Relaxed structures: Fd-3m TiW(100) [bcc (100)] on Fm-3m TiN(100)

4 cells of TiW(100) on 9 of TiN(100), with [01-1] along [011]; the film is strained by +0.1% and +0.1% in the plane and −0.1% along its normal. The learned potential PET-MAD placed the film on the substrate, for up to three pairs of terminations. DFT then relaxed up to 6 Å on each side of the interface, with the rest of the substrate held and the rest of the film rigid, and the same atoms of each slab alone.

The strained slab of Fd-3m TiW(100) [bcc (100)] alone (32 Ti and 32 W atoms), relaxed in r2SCAN+rVV10:
64
Lattice="8.9787 0 0 0 8.9787 0 0 0 25.6" pbc="T T F"
Ti 0.739 2.997 7.315
Ti 5.228 2.997 7.315
Ti 0.739 7.486 7.315
Ti 5.228 7.486 7.315
W 2.985 0.753 7.567
W 7.474 0.753 7.567
W 2.985 5.242 7.567
W 7.474 5.242 7.567
Ti 2.984 2.997 8.816
Ti 7.473 2.997 8.816
Ti 2.984 7.487 8.816
Ti 7.473 7.487 8.816
W 0.74 0.753 8.878
W 5.229 0.753 8.878
W 0.74 5.242 8.878
W 5.229 5.242 8.878
Ti 2.984 0.753 10.416
Ti 7.474 0.753 10.416
W 0.74 2.997 10.43
W 5.229 2.997 10.43
Ti 2.984 5.242 10.416
Ti 7.474 5.242 10.416
W 0.74 7.487 10.43
W 5.229 7.487 10.43
Ti 0.74 0.753 12.041
Ti 5.229 0.753 12.041
Ti 0.74 5.242 12.041
Ti 5.229 5.242 12.041
W 2.984 2.998 12.051
W 7.473 2.998 12.051
W 2.984 7.487 12.051
W 7.473 7.487 12.051
W 2.984 0.753 13.584
W 7.473 0.753 13.584
Ti 0.74 2.998 13.584
Ti 5.229 2.998 13.584
W 2.984 5.242 13.584
W 7.473 5.242 13.584
Ti 0.74 7.487 13.584
Ti 5.229 7.487 13.584
W 0.739 0.751 15.151
W 5.228 0.751 15.151
Ti 2.984 2.996 15.188
Ti 7.474 2.996 15.188
W 0.739 5.241 15.151
W 5.228 5.241 15.151
Ti 2.984 7.486 15.188
Ti 7.474 7.486 15.188
Ti 2.984 0.749 16.777
Ti 7.473 0.749 16.777
W 0.74 2.995 16.758
W 5.229 2.995 16.758
Ti 2.984 5.238 16.777
Ti 7.473 5.238 16.777
W 0.74 7.485 16.758
W 5.229 7.485 16.758
W 2.99 2.993 18.105
W 7.48 2.993 18.105
W 2.99 7.482 18.105
W 7.48 7.482 18.105
Ti 0.733 0.757 18.351
Ti 5.222 0.757 18.351
Ti 0.733 5.246 18.351
Ti 5.222 5.246 18.351
